Relaxed structures from a DFT study of one Mo atom on free-standing pristine monolayer GaS

They can include metastable forms and reference structures, such as a clean host or a free molecule. Learned potentials proposed many of the starting structures, and made any amorphous part.

A slab (Ga32MoS32, net moment 4 μB), relaxed in r2SCAN+rVV10:
65
Lattice="14.3082 0 0 -7.1541 12.3913 0 0 0 19" pbc="T T F"
S 1.79 1.035 6.201
S 5.369 1.027 6.183
S 8.936 1.027 6.184
S 12.515 1.035 6.201
S -0.002 4.132 6.197
S 3.572 4.138 6.183
S 7.152 4.131 6.192
S 10.732 4.138 6.184
S -1.789 7.23 6.198
S 1.785 7.23 6.198
S 5.357 7.228 6.184
S 8.948 7.228 6.184
S -3.578 10.326 6.197
S -0.002 10.325 6.198
S 3.575 10.326 6.197
S 7.152 10.323 6.201
Ga -0.002 2.066 7.265
Ga 3.589 2.074 7.264
Ga 7.152 2.063 7.262
Ga 10.716 2.073 7.264
Ga -1.793 5.163 7.268
Ga 1.789 5.164 7.268
Ga 5.361 5.165 7.262
Ga 8.943 5.165 7.262
Ga 7.152 8.246 7.264
Ga -3.58 8.259 7.268
Ga -0.002 8.261 7.272
Ga 3.576 8.259 7.268
Ga -5.367 11.359 7.265
Ga -1.789 11.361 7.268
Ga 1.786 11.361 7.268
Ga 5.364 11.359 7.265
Ga -0.002 2.073 9.706
Ga 3.583 2.07 9.706
Ga 7.152 2.065 9.701
Ga 10.721 2.07 9.706
Ga -1.794 5.162 9.707
Ga 1.79 5.162 9.707
Ga 5.363 5.164 9.701
Ga 8.941 5.164 9.701
Ga -3.582 8.259 9.707
Ga -0.002 8.261 9.71
Ga 3.578 8.258 9.707
Ga 7.152 8.252 9.706
Ga -5.361 11.355 9.706
Ga -1.79 11.363 9.707
Ga 1.786 11.363 9.707
Ga 5.357 11.355 9.705
S 1.762 1.019 10.82
S 5.366 1.035 10.781
S 8.938 1.035 10.781
S 12.541 1.019 10.819
S -0.002 4.131 10.785
S 3.578 4.132 10.781
S 7.152 4.131 10.772
S 10.726 4.132 10.781
S -1.792 7.228 10.781
S 1.788 7.228 10.781
S 5.364 7.225 10.781
S 8.94 7.226 10.781
S -3.579 10.327 10.784
S -0.002 10.329 10.781
S 3.575 10.327 10.784
S 7.152 10.354 10.819
Mo 0.005 0.004 12.817

A slab (Ga32MoS32, net moment 4 μB), relaxed in r2SCAN+rVV10:
65
Lattice="14.3082 0 0 -7.1541 12.3913 0 0 0 19" pbc="T T F"
S 1.798 1.027 6.178
S 5.367 1.029 6.189
S 8.938 1.029 6.188
S 12.507 1.026 6.178
S -0.002 4.143 6.179
S 3.579 4.133 6.17
S 7.152 4.129 6.193
S 10.727 4.133 6.171
S -1.788 7.234 6.188
S 1.785 7.233 6.189
S 5.363 7.229 6.192
S 8.943 7.229 6.192
S -3.573 10.325 6.189
S -0.001 10.326 6.198
S 3.57 10.325 6.188
S 7.153 10.323 6.17
Ga -0.001 2.065 7.204
Ga 3.583 2.073 7.255
Ga 7.153 2.064 7.265
Ga 10.723 2.072 7.255
Ga -1.8 5.166 7.255
Ga 1.797 5.165 7.255
Ga 5.36 5.161 7.261
Ga 8.945 5.161 7.26
Ga -3.577 8.262 7.265
Ga -0.001 8.26 7.267
Ga 3.575 8.262 7.265
Ga 7.153 8.266 7.26
Ga -5.369 11.35 7.255
Ga 5.366 11.349 7.254
Ga -1.791 11.359 7.267
Ga 1.788 11.36 7.267
Ga -0.002 2.065 9.634
Ga 3.585 2.066 9.695
Ga 7.153 2.065 9.704
Ga 10.72 2.066 9.695
Ga -1.796 5.172 9.695
Ga 1.793 5.171 9.695
Ga 5.36 5.162 9.7
Ga 8.945 5.162 9.7
Ga -3.578 8.261 9.704
Ga -0.002 8.256 9.705
Ga 3.575 8.261 9.704
Ga 7.153 8.265 9.7
Ga 5.36 11.35 9.694
Ga -5.363 11.351 9.695
Ga -1.794 11.361 9.705
Ga 1.791 11.361 9.705
S 1.765 1.046 10.781
S 5.363 1.035 10.779
S 8.942 1.035 10.78
S 12.54 1.045 10.781
S -0.002 4.105 10.781
S 3.573 4.129 10.777
S 7.152 4.132 10.771
S 10.732 4.129 10.777
S -1.791 7.227 10.78
S 1.789 7.226 10.779
S 5.365 7.228 10.771
S 8.941 7.228 10.771
S -3.581 10.326 10.78
S -0.002 10.326 10.774
S 3.578 10.326 10.779
S 7.152 10.329 10.776
Mo -0.007 2.071 12.83

A slab (Ga32MoS32, net moment 4 μB), relaxed in r2SCAN+rVV10:
65
Lattice="14.3082 0 0 -7.1541 12.3913 0 0 0 19" pbc="T T F"
S 1.787 0.997 6.203
S 5.365 1.001 6.199
S 8.941 1 6.2
S 12.518 1.001 6.199
S -0.005 4.1 6.203
S 3.579 4.1 6.203
S 7.157 4.093 6.185
S 10.725 4.093 6.186
S -1.788 7.203 6.186
S 1.787 7.197 6.199
S 5.361 7.203 6.186
S 8.941 7.197 6.195
S -3.571 10.293 6.185
S 0 10.295 6.2
S 3.574 10.295 6.2
S 7.145 10.293 6.185
Ga -0.002 2.033 7.267
Ga 3.576 2.033 7.267
Ga 7.153 2.035 7.27
Ga 10.729 2.035 7.27
Ga -1.803 5.139 7.265
Ga 1.787 5.131 7.266
Ga 5.378 5.139 7.265
Ga 8.941 5.129 7.264
Ga -3.576 8.231 7.264
Ga -0.004 8.229 7.269
Ga 3.578 8.229 7.269
Ga 7.15 8.231 7.264
Ga -5.367 11.311 7.266
Ga -1.792 11.325 7.27
Ga 1.787 11.327 7.274
Ga 5.365 11.325 7.27
Ga -0.008 2.03 9.707
Ga 3.582 2.03 9.707
Ga 7.153 2.038 9.709
Ga 10.729 2.038 9.709
Ga -1.798 5.136 9.707
Ga 1.787 5.14 9.706
Ga 5.372 5.136 9.707
Ga 8.941 5.13 9.703
Ga -3.578 8.231 9.703
Ga -0.006 8.228 9.709
Ga 3.579 8.228 9.709
Ga 7.152 8.231 9.703
Ga -5.367 11.318 9.707
Ga -1.794 11.325 9.71
Ga 1.787 11.327 9.711
Ga 5.368 11.324 9.709
S 1.787 1.029 10.82
S 5.364 1.001 10.787
S 8.941 1.003 10.783
S 12.518 1.001 10.786
S 0.022 4.086 10.82
S 3.551 4.086 10.82
S 7.155 4.101 10.783
S 10.727 4.101 10.783
S -1.793 7.198 10.782
S 1.787 7.197 10.786
S 5.367 7.198 10.783
S 8.941 7.197 10.773
S -3.58 10.292 10.783
S -0.003 10.294 10.783
S 3.577 10.294 10.783
S 7.153 10.292 10.783
Mo 1.789 3.072 12.815

A slab (Ga32MoS32, net moment 2 μB), relaxed in r2SCAN+rVV10:
65
Lattice="14.3082 0 0 -7.1541 12.3913 0 0 0 19" pbc="T T F"
S 0.001 4.193 6.129
S -3.523 10.297 6.128
S 1.756 1.015 6.201
S 12.493 1.029 6.193
S 10.708 4.126 6.249
S -1.774 7.238 6.192
S 1.805 7.24 6.224
S 8.927 7.211 6.249
S 0.017 10.336 6.225
S 3.582 10.33 6.234
S 7.136 10.306 6.192
S 5.312 1.041 6.322
S 8.919 1.046 6.289
S 3.556 4.082 6.321
S 7.121 4.112 6.273
S 5.364 7.202 6.289
Ga -0.029 2.124 7.183
Ga -5.33 11.306 7.182
Ga 10.741 2.058 7.31
Ga 8.91 5.145 7.331
Ga -1.783 5.175 7.256
Ga 1.771 5.176 7.307
Ga -3.565 8.262 7.255
Ga 0.012 8.269 7.288
Ga 3.576 8.268 7.321
Ga 7.151 8.275 7.309
Ga -1.787 11.338 7.307
Ga 1.794 11.356 7.321
Ga 5.372 11.363 7.289
Ga 7.112 2.059 7.374
Ga 5.338 5.131 7.374
Ga 3.492 2.017 7.475
Ga 0.084 2.38 9.61
Ga -5.052 11.276 9.61
Ga -1.807 5.219 9.691
Ga -3.539 8.218 9.691
Ga 0.025 8.276 9.732
Ga 5.348 11.35 9.73
Ga 7.074 2.045 9.811
Ga 10.789 2.096 9.756
Ga 5.307 5.105 9.81
Ga 8.894 5.136 9.769
Ga 1.791 5.205 9.754
Ga 3.595 8.276 9.756
Ga 7.209 8.298 9.756
Ga -1.752 11.341 9.754
Ga 1.809 11.368 9.756
Ga 3.095 1.788 9.931
S 5.247 0.993 10.816
S 8.981 1.048 10.817
S 3.482 4.049 10.816
S 10.743 4.154 10.809
S -0.058 4.274 10.838
S -1.77 7.24 10.797
S 8.967 7.229 10.808
S 1.808 7.258 10.83
S 5.397 7.255 10.816
S -3.483 10.206 10.838
S 0.034 10.329 10.83
S 3.587 10.333 10.835
S 12.68 0.98 10.861
S 7.122 4.113 10.884
S 7.188 10.494 10.862
Mo 0.924 0.534 11.04
S 1.786 1.032 12.872

A slab (Ga32MoS32, net moment 2 μB), relaxed in r2SCAN+rVV10:
65
Lattice="14.3082 0 0 -7.1541 12.3913 0 0 0 19" pbc="T T F"
S 1.874 1.083 6.967
S 12.431 1.083 6.968
S 7.152 10.225 6.967
S 5.375 1.031 7.331
S 8.93 1.031 7.331
S 3.579 4.141 7.331
S 7.153 4.131 7.292
S 10.726 4.141 7.331
S -1.784 7.232 7.33
S 1.781 7.232 7.33
S 5.357 7.22 7.331
S 8.948 7.22 7.331
S -0.002 10.319 7.33
S -0.001 4.03 7.487
S -3.666 10.377 7.487
S 3.663 10.377 7.487
Ga -0.002 1.727 8.259
Ga 3.501 2.023 8.307
Ga 10.803 2.023 8.307
Ga 7.152 8.347 8.307
Ga -5.661 11.528 8.259
Ga 5.658 11.528 8.26
Ga 7.153 2.082 8.39
Ga -1.795 5.156 8.399
Ga 1.792 5.157 8.399
Ga 5.378 5.155 8.39
Ga 8.927 5.155 8.39
Ga -3.587 8.261 8.398
Ga -0.002 8.261 8.405
Ga 3.584 8.261 8.398
Ga -1.794 11.366 8.399
Ga 1.791 11.366 8.398
Mo 14.307 0 10.285
Ga 3.533 2.042 10.781
Ga 10.772 2.041 10.781
Ga 7.153 2.091 10.823
Ga -1.847 5.212 10.824
Ga 1.844 5.213 10.825
Ga 5.386 5.15 10.823
Ga 8.919 5.151 10.823
Ga -3.565 8.188 10.824
Ga 3.561 8.188 10.824
Ga 7.152 8.311 10.781
Ga -1.72 11.383 10.824
Ga 1.716 11.383 10.824
Ga -0.002 8.261 10.854
Ga -0.001 2.287 11.014
Ga -5.175 11.249 11.014
Ga 5.172 11.248 11.015
S 5.356 1.054 11.878
S 8.949 1.053 11.879
S 3.589 4.114 11.879
S 7.152 4.131 11.934
S 10.716 4.114 11.879
S 5.385 7.225 11.878
S 8.919 7.225 11.878
S 1.836 1.062 12.033
S 12.47 1.06 12.033
S -0.002 4.278 11.954
S -1.788 7.23 11.957
S 1.784 7.23 11.958
S -3.451 10.253 11.955
S -0.002 10.324 11.958
S 3.447 10.252 11.954
S 7.151 10.271 12.033

A slab (Ga32MoS32), relaxed in r2SCAN+rVV10:
65
Lattice="14.3082 0 0 -7.1541 12.3913 0 0 0 19" pbc="T T F"
S 7.153 10.328 6.773
S 1.806 1.082 7.144
S 12.499 1.083 7.143
S 5.33 7.188 7.142
S 8.974 7.188 7.143
S -3.524 10.318 7.142
S 3.523 10.319 7.141
S 5.367 1.035 7.209
S 8.938 1.036 7.209
S -0.002 4.12 7.226
S 3.579 4.128 7.213
S 7.152 4.128 7.208
S 10.725 4.129 7.213
S -1.798 7.234 7.224
S 1.795 7.233 7.224
S -0.001 10.331 7.216
Ga 7.151 8.28 8.038
Ga -5.379 11.349 8.04
Ga 5.378 11.351 8.04
Ga -0.001 2.028 8.28
Ga 3.577 2.065 8.281
Ga 7.152 2.066 8.281
Ga 10.728 2.065 8.279
Ga -1.791 5.164 8.282
Ga 1.788 5.163 8.283
Ga 5.365 5.163 8.279
Ga 8.939 5.163 8.279
Ga -3.609 8.28 8.277
Ga -0.001 8.261 8.285
Ga 3.606 8.28 8.276
Ga -1.789 11.362 8.281
Ga 1.788 11.362 8.281
Mo 7.153 10.328 9.5
Ga -0.002 2.028 10.724
Ga 3.577 2.064 10.72
Ga 7.152 2.066 10.716
Ga 10.728 2.064 10.718
Ga -1.792 5.163 10.714
Ga 1.787 5.162 10.715
Ga 5.365 5.162 10.718
Ga 8.938 5.161 10.718
Ga -3.609 8.279 10.722
Ga -0.001 8.26 10.717
Ga 3.607 8.279 10.72
Ga -1.791 11.361 10.72
Ga 1.787 11.362 10.719
Ga 7.156 8.278 10.958
Ga 5.378 11.35 10.961
Ga -5.383 11.352 10.962
S 5.367 1.034 11.79
S 8.938 1.035 11.789
S -0.003 4.121 11.773
S 3.579 4.128 11.785
S 7.151 4.127 11.789
S 10.725 4.128 11.784
S -1.798 7.233 11.775
S 1.797 7.232 11.775
S -0.002 10.33 11.784
S 1.807 1.084 11.859
S 12.498 1.082 11.858
S 5.332 7.188 11.854
S 8.976 7.186 11.857
S -3.527 10.318 11.857
S 3.522 10.317 11.857
S 7.152 10.326 12.227

A slab (Ga32MoS32), relaxed in r2SCAN+rVV10:
65
Lattice="14.3082 0 0 -7.1541 12.3913 0 0 0 19" pbc="T T F"
S 1.929 0.951 6.786
S 12.376 0.951 6.785
S -0.002 4.294 6.787
S 5.36 1.037 7.234
S 8.945 1.037 7.234
S 7.152 4.137 7.159
S -1.792 7.223 7.234
S 1.789 7.223 7.235
S 5.369 7.225 7.159
S 8.936 7.225 7.159
S -3.584 10.327 7.234
S -0.001 10.326 7.154
S 3.581 10.327 7.234
S 3.553 4.118 7.252
S 10.751 4.118 7.252
S 7.153 10.352 7.252
Ga -0.002 2.065 7.417
Ga 3.474 2.004 8.219
Ga 10.832 2.004 8.218
Ga -1.686 5.106 8.219
Ga 1.683 5.105 8.219
Ga -5.365 11.478 8.218
Ga 5.362 11.478 8.218
Ga 7.152 2.094 8.269
Ga 5.379 5.172 8.26
Ga 8.926 5.172 8.26
Ga -3.603 8.247 8.269
Ga 3.6 8.247 8.269
Ga 7.153 8.244 8.26
Ga -0.001 8.289 8.276
Ga -1.766 11.345 8.276
Ga 1.763 11.345 8.276
Ga -0.002 2.063 9.728
Ga 3.467 1.989 10.705
Ga 10.839 1.989 10.704
Ga 7.153 2.089 10.686
Ga -1.67 5.108 10.704
Ga 1.666 5.107 10.705
Ga 5.373 5.169 10.694
Ga 8.931 5.169 10.694
Ga -3.599 8.249 10.686
Ga 3.596 8.249 10.686
Ga -0.001 8.286 10.71
Ga 7.153 8.25 10.694
Ga -1.769 11.346 10.71
Ga 1.765 11.347 10.71
Ga -5.355 11.492 10.704
Ga 5.352 11.492 10.704
S 5.369 1.046 11.728
S 8.937 1.047 11.728
S 3.537 4.108 11.676
S 10.768 4.109 11.675
S -1.804 7.226 11.728
S 1.801 7.225 11.728
S -3.589 10.315 11.728
S 3.585 10.316 11.728
S 7.153 10.371 11.675
S 7.152 4.137 11.787
S 5.37 7.226 11.787
S 8.936 7.225 11.787
S -0.001 10.326 11.823
Mo -0.001 2.065 11.984
S 2.029 0.893 12.215
S 12.277 0.894 12.215
S -0.002 4.409 12.215

A slab (Ga32MoS32), relaxed in r2SCAN+rVV10:
65
Lattice="14.3082 0 0 -7.1541 12.3913 0 0 0 19" pbc="T T F"
S 1.794 1.1 6.493
S 12.531 1.1 6.495
S -3.538 10.326 6.487
S 0.008 10.343 6.537
S 3.554 10.326 6.485
S 5.375 1.068 6.563
S 8.95 1.068 6.562
S 0.008 4.174 6.592
S 3.602 4.185 6.584
S 7.162 4.173 6.572
S 10.722 4.185 6.583
S -1.792 7.254 6.563
S 1.808 7.253 6.562
S 7.162 10.348 6.619
S 5.447 7.313 6.775
S 8.877 7.313 6.774
Ga -5.295 11.418 7.541
Ga 5.311 11.417 7.542
Ga 0.009 2.088 7.615
Ga 3.57 2.096 7.605
Ga 7.162 2.106 7.638
Ga 10.753 2.097 7.605
Ga 0.008 8.282 7.627
Ga -1.784 11.371 7.603
Ga 1.8 11.371 7.602
Ga -1.791 5.206 7.655
Ga 1.807 5.206 7.656
Ga 5.394 5.183 7.697
Ga 8.931 5.183 7.697
Ga -3.547 8.312 7.672
Ga 3.562 8.312 7.672
Ga 7.162 8.424 7.958
Ga -5.356 11.307 9.953
Ga 5.371 11.305 9.954
Ga -1.783 11.354 10.039
Ga 1.799 11.354 10.039
Ga 3.588 2.054 10.051
Ga 7.162 2.09 10.079
Ga 10.735 2.055 10.05
Ga 0.009 2.153 10.063
Ga 5.373 5.14 10.12
Ga 8.951 5.14 10.12
Ga -1.795 5.204 10.092
Ga 1.811 5.204 10.092
Ga -3.543 8.293 10.105
Ga 0.008 8.273 10.071
Ga 3.559 8.293 10.106
Ga 7.162 8.416 10.502
S 5.367 1.029 11.123
S 8.957 1.029 11.124
S 0.008 10.346 11.121
S -3.564 10.373 11.137
S 3.578 10.373 11.139
S 1.74 1.117 11.245
S 12.584 1.117 11.24
S 3.564 4.098 11.162
S 7.162 4.121 11.208
S 10.76 4.098 11.163
S 0.008 4.197 11.15
S 5.283 7.179 11.199
S 9.041 7.179 11.199
S -1.766 7.258 11.176
S 1.782 7.258 11.177
Mo 7.162 11.661 11.645
S 7.162 9.624 12.515
